Relaxed structures from a DFT study of these cases:
- H2 adsorbed on amorphous Si3N4 with 4.3 NH2 and 4.3 NH per nm², carrying the product of N-H* + Mo(NtBu)2(NMe2)2 → N-Mo(NtBu)2(NMe2)* + HNMe2
- the reaction Mo(NtBu)2(NMe2)* + H2 → MoH(NtBu)(NHtBu)(NMe2)* on amorphous Si3N4 with 4.3 NH2 and 4.3 NH per nm², carrying the product of N-H* + Mo(NtBu)2(NMe2)2 → N-Mo(NtBu)2(NMe2)* + HNMe2
- the reaction Mo(NtBu)2(NMe2)* + H2 → MoH(NtBu)2* + HNMe2 on amorphous Si3N4 with 4.3 NH2 and 4.3 NH per nm², carrying the product of N-H* + Mo(NtBu)2(NMe2)2 → N-Mo(NtBu)2(NMe2)* + HNMe2

They can include metastable forms and reference structures, such as a clean host or a free molecule. Learned potentials proposed many of the starting structures, and made any amorphous part.

A slab (C10H79MoN95Si62), relaxed in r2SCAN+rVV10 with the first 78 atoms held:
247
Lattice="14.8504 0 0 -0.2059 15.6823 0 0 0 27.5" pbc="T T F"
H 13.02 4.703 6
H 5.492 12.544 6
H 11.577 2.737 6.169
H 2.224 5.796 6.18
H 4.048 10.578 6.169
H 9.546 13.637 6.18
H 4.895 0.087 6.398
H 6.408 2.757 6.418
H 12.217 7.928 6.398
H 13.73 10.598 6.418
H 0.223 4.558 6.589
H 7.545 12.399 6.589
H 4.157 3.87 6.727
H 11.479 11.711 6.727
H 0.017 7.137 6.786
H 7.34 14.978 6.786
Si 12.192 3.86 6.898
Si 4.664 11.701 6.898
H 9.923 7.277 7.009
H 2.395 15.118 7.009
H 13.265 0.943 7.178
H 5.736 8.784 7.178
N 12.342 7.451 7.282
N 4.814 15.292 7.282
H 1.965 1.413 7.474
N 8.97 2.868 7.483
N 0.587 4.529 7.536
Si 2.178 5.07 7.478
H 9.287 9.254 7.474
N 1.441 10.709 7.483
N 7.909 12.37 7.536
Si 9.501 12.911 7.478
N 3.631 4.099 7.553
H 8.647 6.42 7.608
H 5.314 6.986 7.606
N 10.953 11.94 7.553
H 1.118 14.262 7.608
H 12.636 14.827 7.606
Si 7.124 2.7 7.714
N 10.98 4.927 7.706
Si 14.446 10.541 7.714
N 3.452 12.768 7.706
N 5.484 6.014 7.828
N 12.807 13.855 7.828
Si 10.975 6.671 7.867
Si 13.918 7.426 7.882
Si 3.447 14.512 7.867
Si 6.389 15.267 7.882
N 8.33 5.551 8.019
N 0.802 13.392 8.019
N 13.073 3.293 8.276
N 5.545 11.134 8.276
N 2.119 1.667 8.433
Si 9.514 4.366 8.401
N 9.441 9.508 8.433
Si 1.986 12.207 8.401
N 6.909 1.189 8.522
Si 13.011 1.568 8.501
N 14.232 9.03 8.522
Si 5.483 9.41 8.501
Si 4.238 5.205 8.708
Si 11.56 13.046 8.708
Si 14.318 4.451 8.774
Si 6.811 5.541 8.783
N 2.79 6.118 8.84
Si 6.79 12.292 8.774
Si 14.133 13.382 8.783
N 10.112 13.959 8.84
Si 9.845 1.893 8.914
N 6.641 3.792 8.904
Si 2.317 9.734 8.914
N 13.964 11.633 8.904
N 11.346 1.037 8.985
N 3.818 8.878 8.985
N 14.023 6.166 9.137
N 6.495 14.007 9.137
N 10.729 7.092 9.543
N 3.201 14.934 9.543
Si 3.129 1.02 9.634
N 14.382 1.163 9.561
Si 0.955 2.187 9.612
Si 10.462 8.867 9.629
N 6.858 9.018 9.565
Si 8.287 10.039 9.616
N 9.853 3.391 9.789
Si 2.903 7.544 9.843
N 2.335 11.232 9.788
Si 10.219 15.386 9.839
N 9.022 0.716 9.896
N 1.501 8.55 9.892
N 4.609 1.692 9.987
Si 5.529 3.096 10.017
N 0.445 3.787 9.995
N 11.948 9.522 9.997
Si 12.865 10.936 10.038
N 7.775 11.638 9.995
Si 7.37 1.08 10.221
Si 14.706 8.925 10.216
N 4.678 4.537 10.34
N 6.418 6.397 10.303
N 11.999 12.373 10.343
N 13.743 14.222 10.317
N 2.125 1.848 10.811
Si 13.809 6.342 10.825
N 9.475 9.714 10.806
Si 6.266 14.177 10.82
Si 14.511 0.028 10.901
Si 6.989 7.878 10.896
N 6.71 2.458 11.135
Si 11.036 6.262 11.098
N 14.111 10.322 11.094
Si 3.496 14.118 11.108
N 6.346 0.1 11.238
N 12.52 5.325 11.27
N 13.687 7.951 11.256
N 4.975 13.168 11.275
Si 10.185 3.422 11.451
Si 5.747 5.362 11.491
N 3.515 7.36 11.466
Si 2.661 11.263 11.451
Si 13.042 13.206 11.512
N 10.833 15.209 11.457
Si 4.953 1.055 11.615
Si 0.704 4.33 11.619
N 0.407 5.97 11.595
N 8.434 7.315 11.603
Si 12.256 8.857 11.614
Si 8.029 12.183 11.62
N 7.713 13.818 11.596
N 0.89 15.142 11.63
N 11.71 2.663 11.823
N 9.971 5.1 11.755
N 4.184 10.502 11.84
N 2.43 12.942 11.759
N 11.083 7.675 12.138
N 3.545 15.547 12.136
N 2.311 4.303 12.234
N 9.631 12.171 12.241
N 13.678 0.741 12.265
Si 11.928 0.946 12.27
Si 2.657 2.628 12.274
N 7.192 4.75 12.32
N 6.162 8.577 12.275
Si 4.409 8.785 12.281
Si 10.016 10.506 12.262
Si 12.736 3.98 12.398
Si 8.532 5.786 12.408
Si 5.212 11.826 12.402
N 14.484 12.588 12.38
Si 0.99 13.615 12.43
N 9.083 2.675 12.522
Si 3.114 5.893 12.538
H 0.528 6.449 12.479
N 1.559 10.498 12.515
Si -0.081 10.905 12.542
Si 10.423 13.765 12.546
H 7.816 14.31 12.476
Si 7.443 3.066 12.562
N 14.398 3.458 12.582
N 11.665 10.18 12.582
N 6.874 11.302 12.573
N 4.296 2.285 12.685
Si 9.471 7.959 12.833
Si 2.138 0.104 12.853
N 4.759 5.561 12.868
N 12.075 13.503 12.896
H 4.794 3.123 12.955
Si 14.675 1.871 13.228
H 9.47 2.028 13.202
Si 7.169 9.724 13.226
H 1.974 9.914 13.232
N 1.593 1.682 13.327
N 8.945 9.542 13.315
H 12.122 10.441 13.45
H 12.408 13.039 13.728
H 5.155 5.337 13.768
N 11.299 0.935 13.889
H 6.049 1.778 13.946
N 2.188 6.433 13.867
N 8.999 6.639 13.864
N 3.807 8.757 13.914
N 9.495 14.299 13.879
N 1.478 14.462 13.888
N 6.805 2.448 14.023
N 12.31 4.565 13.96
N 14.073 10.33 14.028
N 4.8 12.428 13.96
H 11.381 4.946 14.078
H 3.902 12.876 14.073
H 9.38 15.271 14.122
H 2.178 7.386 14.192
H 14.163 9.34 14.223
H 8.842 13.676 14.324
H 11.49 0.092 14.419
H 11.688 1.716 14.408
H 1.636 5.785 14.405
H 4.044 7.916 14.43
H 4.219 9.532 14.427
H 9.548 6.239 14.61
H 2.053 14.082 14.625
H 12.573 3.988 14.747
N 14.025 1.812 14.834
N 6.523 9.69 14.834
H 14.374 10.844 14.846
H 5.03 11.847 14.755
H 4.091 0.461 15.213
H 13.856 0.868 15.162
H 6.169 6.595 15.171
H 6.388 8.756 15.202
H 14.632 2.267 15.507
H 7.116 10.19 15.486
H 3.371 2.837 15.57
Mo 7.101 2.764 15.966
H 4.866 5.679 15.97
C 5.719 6.343 16.135
C 4.037 0.294 16.291
N 7.253 4.481 16.341
H 8.339 6.966 16.308
H 10.821 2.129 16.544
H 2.821 15.642 16.54
H 9.433 15.68 16.474
N 8.734 1.891 16.611
N 5.683 2.008 16.638
C 3.349 2.674 16.649
H 5.35 7.256 16.614
H 4.542 15.191 16.555
H 7.664 15.658 16.579
H 9.894 3.628 16.754
C 8.768 0.479 16.939
H 2.339 2.359 16.926
C 4.365 1.594 17.04
C 9.941 2.576 17.026
C 6.765 5.66 17.022
H 3.572 3.614 17.157
C 7.937 6.619 17.259
H 8.728 6.119 17.823
H 7.603 7.486 17.835
H 8.841 0.323 18.025
H 10.087 2.498 18.114
H 5.324 4.557 18.202
C 6.142 5.259 18.363
C 4.35 1.361 18.553
H 5.087 0.604 18.826
H 3.363 1.022 18.875
H 5.758 6.138 18.887
H 6.888 4.774 18.995
H 4.593 2.283 19.083

A slab (C10H81MoN95Si62), relaxed in r2SCAN+rVV10 with the first 78 atoms held:
249
Lattice="14.8504 0 0 -0.2059 15.6823 0 0 0 27.5" pbc="T T F"
H 13.02 4.703 6
H 5.492 12.544 6
H 11.577 2.737 6.169
H 2.224 5.796 6.18
H 4.048 10.578 6.169
H 9.546 13.637 6.18
H 4.895 0.087 6.398
H 6.408 2.757 6.418
H 12.217 7.928 6.398
H 13.73 10.598 6.418
H 0.223 4.558 6.589
H 7.545 12.399 6.589
H 4.157 3.87 6.727
H 11.479 11.711 6.727
H 0.017 7.137 6.786
H 7.34 14.978 6.786
Si 12.192 3.86 6.898
Si 4.664 11.701 6.898
H 9.923 7.277 7.009
H 2.395 15.118 7.009
H 13.265 0.943 7.178
H 5.736 8.784 7.178
N 12.342 7.451 7.282
N 4.814 15.292 7.282
H 1.965 1.413 7.474
N 8.97 2.868 7.483
N 0.587 4.529 7.536
Si 2.178 5.07 7.478
H 9.287 9.254 7.474
N 1.441 10.709 7.483
N 7.909 12.37 7.536
Si 9.501 12.911 7.478
N 3.631 4.099 7.553
H 8.647 6.42 7.608
H 5.314 6.986 7.606
N 10.953 11.94 7.553
H 1.118 14.262 7.608
H 12.636 14.827 7.606
Si 7.124 2.7 7.714
N 10.98 4.927 7.706
Si 14.446 10.541 7.714
N 3.452 12.768 7.706
N 5.484 6.014 7.828
N 12.807 13.855 7.828
Si 10.975 6.671 7.867
Si 13.918 7.426 7.882
Si 3.447 14.512 7.867
Si 6.389 15.267 7.882
N 8.33 5.551 8.019
N 0.802 13.392 8.019
N 13.073 3.293 8.276
N 5.545 11.134 8.276
N 2.119 1.667 8.433
Si 9.514 4.366 8.401
N 9.441 9.508 8.433
Si 1.986 12.207 8.401
N 6.909 1.189 8.522
Si 13.011 1.568 8.501
N 14.232 9.03 8.522
Si 5.483 9.41 8.501
Si 4.238 5.205 8.708
Si 11.56 13.046 8.708
Si 14.318 4.451 8.774
Si 6.811 5.541 8.783
N 2.79 6.118 8.84
Si 6.79 12.292 8.774
Si 14.133 13.382 8.783
N 10.112 13.959 8.84
Si 9.845 1.893 8.914
N 6.641 3.792 8.904
Si 2.317 9.734 8.914
N 13.964 11.633 8.904
N 11.346 1.037 8.985
N 3.818 8.878 8.985
N 14.023 6.166 9.137
N 6.495 14.007 9.137
N 10.729 7.092 9.543
N 3.201 14.934 9.543
Si 3.138 1.027 9.628
N 14.388 1.167 9.56
Si 0.96 2.193 9.613
Si 10.46 8.867 9.629
N 6.857 9.002 9.564
Si 8.282 10.029 9.617
N 9.866 3.39 9.788
Si 2.903 7.546 9.836
N 2.334 11.233 9.788
Si 10.225 15.386 9.838
N 9.029 0.706 9.887
N 1.5 8.55 9.891
N 4.621 1.685 9.999
Si 5.546 3.095 10.037
N 0.449 3.79 9.994
N 11.943 9.525 10.002
Si 12.866 10.936 10.041
N 7.769 11.629 9.996
Si 7.385 1.087 10.213
Si 14.704 8.926 10.217
N 4.676 4.531 10.345
N 6.426 6.372 10.326
N 12.002 12.376 10.344
N 13.746 14.226 10.318
N 2.144 1.864 10.807
Si 13.789 6.345 10.819
N 9.466 9.701 10.81
Si 6.272 14.187 10.823
Si 14.516 0.032 10.898
Si 6.985 7.864 10.905
N 6.803 2.489 11.076
Si 11.013 6.255 11.101
N 14.116 10.327 11.093
Si 3.496 14.101 11.102
N 6.36 0.115 11.255
N 12.501 5.323 11.261
N 13.677 7.954 11.255
N 4.982 13.167 11.27
Si 2.658 11.259 11.45
Si 10.184 3.413 11.453
Si 5.721 5.356 11.523
N 3.521 7.372 11.454
Si 13.045 13.21 11.512
N 10.841 15.21 11.459
Si 4.928 1.016 11.611
Si 0.701 4.342 11.616
N 0.385 5.975 11.586
N 8.419 7.297 11.637
Si 12.243 8.85 11.617
Si 8.028 12.18 11.618
N 7.717 13.816 11.591
N 0.901 15.152 11.622
N 11.714 2.665 11.84
N 9.947 5.09 11.763
N 4.185 10.504 11.828
N 2.428 12.937 11.762
N 11.071 7.666 12.144
N 3.552 15.515 12.146
N 2.304 4.334 12.237
N 9.631 12.167 12.24
N 13.692 0.746 12.266
Si 11.94 0.947 12.277
Si 2.685 2.668 12.254
N 6.159 8.586 12.271
Si 4.409 8.789 12.273
Si 10.01 10.498 12.264
Si 12.741 3.987 12.395
N 7.155 4.732 12.409
Si 8.512 5.767 12.446
Si 5.212 11.822 12.395
N 14.489 12.595 12.381
Si 0.994 13.625 12.43
N 9.09 2.641 12.512
Si 7.448 3.039 12.547
Si 3.103 5.926 12.531
H 0.522 6.473 12.457
N 1.559 10.495 12.517
Si -0.079 10.91 12.541
Si 10.426 13.762 12.543
H 7.852 14.305 12.469
N 4.338 2.349 12.57
N 14.403 3.462 12.576
N 11.66 10.173 12.587
N 6.875 11.304 12.579
Si 2.147 0.12 12.843
N 4.747 5.656 12.904
Si 9.463 7.947 12.854
N 12.077 13.5 12.899
Si 14.696 1.882 13.224
H 9.499 2.077 13.249
Si 7.166 9.722 13.226
H 1.977 9.912 13.234
N 1.626 1.706 13.32
N 8.941 9.537 13.321
H 12.12 10.44 13.45
H 4.755 2.575 13.463
H 5.07 5.154 13.725
H 12.408 13.021 13.724
N 2.134 6.489 13.826
N 11.34 0.918 13.91
H 6.661 1.327 13.899
N 12.345 4.608 13.948
N 9.003 6.628 13.895
N 3.792 8.773 13.902
N 9.47 14.308 13.851
N 1.476 14.484 13.884
N 6.776 2.335 13.966
N 14.069 10.342 14.029
N 4.789 12.411 13.956
H 11.445 5.051 14.067
H 2.104 7.452 14.119
H 3.87 12.812 14.075
H 14.148 9.35 14.221
H 9.456 15.262 14.174
H 1.509 5.87 14.314
H 11.564 0.069 14.417
H 11.755 1.685 14.431
H 3.998 7.922 14.414
H 4.215 9.535 14.423
H 8.903 13.667 14.378
H 9.565 6.238 14.639
H 2.044 14.107 14.63
H 12.586 4.041 14.749
H 5.048 11.835 14.745
N 14.053 1.819 14.833
N 6.518 9.668 14.834
H 14.379 10.851 14.846
H 13.908 0.873 15.166
H 6.381 8.725 15.176
H 4.65 15.162 15.264
H 14.653 2.289 15.501
H 5.624 6.649 15.454
H 7.118 10.146 15.498
H 3.56 5.405 15.582
Mo 6.529 2.966 15.842
H 10.554 3.602 15.773
N 5.477 4.619 15.937
H 7.147 5.901 15.93
H 3.599 3.671 15.954
H 9.779 1.235 16.069
C 6.08 5.925 16.143
H 6.154 14.828 16.129
C 4.045 4.636 16.195
C 5.083 14.996 16.254
H 3.058 0.903 16.351
N 5.583 1.676 16.53
N 8.093 3.226 16.603
H 4.639 14.091 16.677
C 10.417 3.778 16.841
H 10.184 4.834 16.993
C 9.62 1.422 17.133
C 5.031 0.515 17.171
H 5.917 6.277 17.172
C 3.52 0.736 17.327
H 3.84 4.865 17.25
C 9.274 2.898 17.358
H 11.352 3.549 17.359
H 8.804 0.787 17.482
H 10.531 1.153 17.675
H 2.849 15.544 17.789
H 3.327 1.606 17.957
H 6.76 0.156 18.424
C 5.685 0.306 18.538
C 9.017 3.165 18.844
H 5.795 4.075 18.783
H 8.747 4.21 19
H 5.056 15.111 19.033
H 5.524 1.178 19.174
H 8.195 2.541 19.199
H 9.908 2.941 19.434
H 5.495 4.399 19.384

A slab (C10H81MoN95Si62), relaxed in r2SCAN+rVV10 with the first 78 atoms held:
249
Lattice="14.8504 0 0 -0.2059 15.6823 0 0 0 27.5" pbc="T T F"
H 13.02 4.703 6
H 5.492 12.544 6
H 11.577 2.737 6.169
H 2.224 5.796 6.18
H 4.048 10.578 6.169
H 9.546 13.637 6.18
H 4.895 0.087 6.398
H 6.408 2.757 6.418
H 12.217 7.928 6.398
H 13.73 10.598 6.418
H 0.223 4.558 6.589
H 7.545 12.399 6.589
H 4.157 3.87 6.727
H 11.479 11.711 6.727
H 0.017 7.137 6.786
H 7.34 14.978 6.786
Si 12.192 3.86 6.898
Si 4.664 11.701 6.898
H 9.923 7.277 7.009
H 2.395 15.118 7.009
H 13.265 0.943 7.178
H 5.736 8.784 7.178
N 12.342 7.451 7.282
N 4.814 15.292 7.282
H 1.965 1.413 7.474
N 8.97 2.868 7.483
N 0.587 4.529 7.536
Si 2.178 5.07 7.478
H 9.287 9.254 7.474
N 1.441 10.709 7.483
N 7.909 12.37 7.536
Si 9.501 12.911 7.478
N 3.631 4.099 7.553
H 8.647 6.42 7.608
H 5.314 6.986 7.606
N 10.953 11.94 7.553
H 1.118 14.262 7.608
H 12.636 14.827 7.606
Si 7.124 2.7 7.714
N 10.98 4.927 7.706
Si 14.446 10.541 7.714
N 3.452 12.768 7.706
N 5.484 6.014 7.828
N 12.807 13.855 7.828
Si 10.975 6.671 7.867
Si 13.918 7.426 7.882
Si 3.447 14.512 7.867
Si 6.389 15.267 7.882
N 8.33 5.551 8.019
N 0.802 13.392 8.019
N 13.073 3.293 8.276
N 5.545 11.134 8.276
N 2.119 1.667 8.433
Si 9.514 4.366 8.401
N 9.441 9.508 8.433
Si 1.986 12.207 8.401
N 6.909 1.189 8.522
Si 13.011 1.568 8.501
N 14.232 9.03 8.522
Si 5.483 9.41 8.501
Si 4.238 5.205 8.708
Si 11.56 13.046 8.708
Si 14.318 4.451 8.774
Si 6.811 5.541 8.783
N 2.79 6.118 8.84
Si 6.79 12.292 8.774
Si 14.133 13.382 8.783
N 10.112 13.959 8.84
Si 9.845 1.893 8.914
N 6.641 3.792 8.904
Si 2.317 9.734 8.914
N 13.964 11.633 8.904
N 11.346 1.037 8.985
N 3.818 8.878 8.985
N 14.023 6.166 9.137
N 6.495 14.007 9.137
N 10.729 7.092 9.543
N 3.201 14.934 9.543
Si 3.137 1.026 9.628
N 14.388 1.166 9.559
Si 0.96 2.193 9.614
Si 10.46 8.867 9.629
N 6.857 9.003 9.566
Si 8.282 10.03 9.617
N 9.864 3.391 9.788
Si 2.903 7.546 9.837
N 2.334 11.233 9.788
Si 10.226 15.386 9.837
N 9.029 0.706 9.888
N 1.5 8.55 9.892
N 4.619 1.686 10.007
Si 5.548 3.094 10.036
N 0.446 3.788 9.997
N 11.942 9.526 10.001
Si 12.866 10.936 10.04
N 7.773 11.63 9.993
Si 7.385 1.085 10.212
Si 14.703 8.925 10.217
N 4.677 4.529 10.344
N 6.424 6.374 10.325
N 12.001 12.376 10.344
N 13.745 14.226 10.318
N 2.144 1.864 10.807
Si 13.791 6.344 10.823
N 9.466 9.701 10.81
Si 6.271 14.187 10.823
Si 14.516 0.031 10.897
Si 6.986 7.865 10.905
N 6.808 2.489 11.07
Si 11.013 6.257 11.103
N 14.117 10.326 11.092
Si 3.495 14.101 11.102
N 6.359 0.115 11.257
N 12.502 5.324 11.269
N 13.675 7.954 11.253
N 4.981 13.168 11.269
Si 10.185 3.416 11.451
Si 5.72 5.355 11.519
N 3.522 7.371 11.457
Si 2.658 11.257 11.451
Si 13.044 13.209 11.512
N 10.841 15.211 11.458
Si 4.927 1.015 11.616
Si 0.7 4.344 11.619
N 0.386 5.976 11.588
N 8.42 7.294 11.633
Si 12.242 8.85 11.617
Si 8.03 12.183 11.614
N 7.72 13.819 11.587
N 0.901 15.15 11.619
N 11.713 2.661 11.831
N 9.946 5.091 11.765
N 4.184 10.502 11.83
N 2.427 12.936 11.761
N 11.069 7.669 12.144
N 3.551 15.513 12.149
N 2.306 4.333 12.237
N 9.632 12.169 12.239
N 13.694 0.747 12.266
Si 11.941 0.948 12.273
Si 2.689 2.668 12.253
N 6.163 8.587 12.273
Si 4.413 8.789 12.276
Si 10.011 10.5 12.264
Si 12.736 3.983 12.398
N 7.151 4.728 12.406
Si 8.509 5.766 12.448
Si 5.213 11.822 12.393
N 14.487 12.594 12.38
Si 0.992 13.624 12.429
N 9.091 2.653 12.519
Si 7.444 3.038 12.542
Si 3.102 5.928 12.534
H 0.536 6.462 12.467
N 1.559 10.495 12.518
Si -0.081 10.908 12.541
Si 10.426 13.764 12.541
H 7.857 14.304 12.466
N 4.345 2.352 12.58
N 14.4 3.465 12.582
N 11.661 10.176 12.584
N 6.876 11.307 12.569
Si 2.144 0.118 12.842
N 4.75 5.658 12.904
Si 9.461 7.949 12.85
N 12.077 13.503 12.9
Si 14.698 1.883 13.225
H 9.496 2.069 13.242
Si 7.167 9.729 13.225
H 1.969 9.902 13.231
N 1.627 1.706 13.318
N 8.942 9.539 13.32
H 4.719 2.517 13.507
H 12.117 10.431 13.454
H 5.077 5.131 13.704
H 12.406 13.015 13.72
H 6.773 1.243 13.797
N 2.103 6.505 13.8
N 9.464 14.318 13.843
N 11.345 0.919 13.909
N 6.812 2.252 13.947
N 8.999 6.632 13.893
N 3.814 8.764 13.914
N 1.47 14.484 13.883
N 12.315 4.571 13.96
N 14.07 10.334 14.028
N 4.79 12.41 13.953
H 11.39 4.959 14.084
H 3.88 12.833 14.069
H 2.215 7.436 14.171
H 14.166 9.343 14.218
H 9.478 15.268 14.178
H 11.593 0.07 14.408
H 11.769 1.688 14.422
H 1.659 5.852 14.426
H 4.095 7.933 14.425
H 4.216 9.552 14.416
H 8.915 13.675 14.389
H 9.556 6.256 14.645
H 2.039 14.108 14.627
H 5.036 11.83 14.743
N 14.061 1.811 14.837
H 12.592 4.008 14.752
N 6.518 9.712 14.831
H 14.379 10.845 14.845
H 4.291 15.222 15.141
H 13.935 0.862 15.168
H 5.874 6.651 15.202
H 6.397 8.781 15.21
H 14.662 2.286 15.501
H 3.824 5.124 15.498
H 7.109 10.226 15.475
Mo 6.83 2.598 15.898
H 10.43 3.363 16.021
H 3.213 1.538 16.093
H 5.487 14.393 16.132
N 6.29 4.244 16.208
C 4.533 14.919 16.163
C 5.989 6.631 16.288
H 10.079 0.898 16.392
H 9.087 4.456 16.418
H 7.047 6.789 16.507
H 3.765 14.224 16.516
N 5.845 1.321 16.572
N 8.643 2.418 16.613
C 4.029 5.084 16.568
C 9.577 3.524 16.697
H 5.407 7.443 16.735
C 5.521 5.282 16.847
H 3.702 4.115 16.946
H 8.501 0.364 17.004
C 9.236 1.167 17.042
C 4.815 0.459 17.085
C 3.47 1.19 17.096
H 3.441 5.868 17.053
H 2.678 0.519 17.44
H 9.972 3.623 17.718
H 3.512 2.048 17.768
H 9.615 1.247 18.07
C 5.78 5.221 18.356
C 5.199 0.033 18.506
H 5.956 15.201 18.502
H 6.846 5.33 18.562
H 5.451 4.259 18.754
H 5.239 6.019 18.87
H 4.239 15.04 18.916
H 5.278 0.907 19.155
H 7.819 2.674 19.169
H 7.991 2.674 19.894
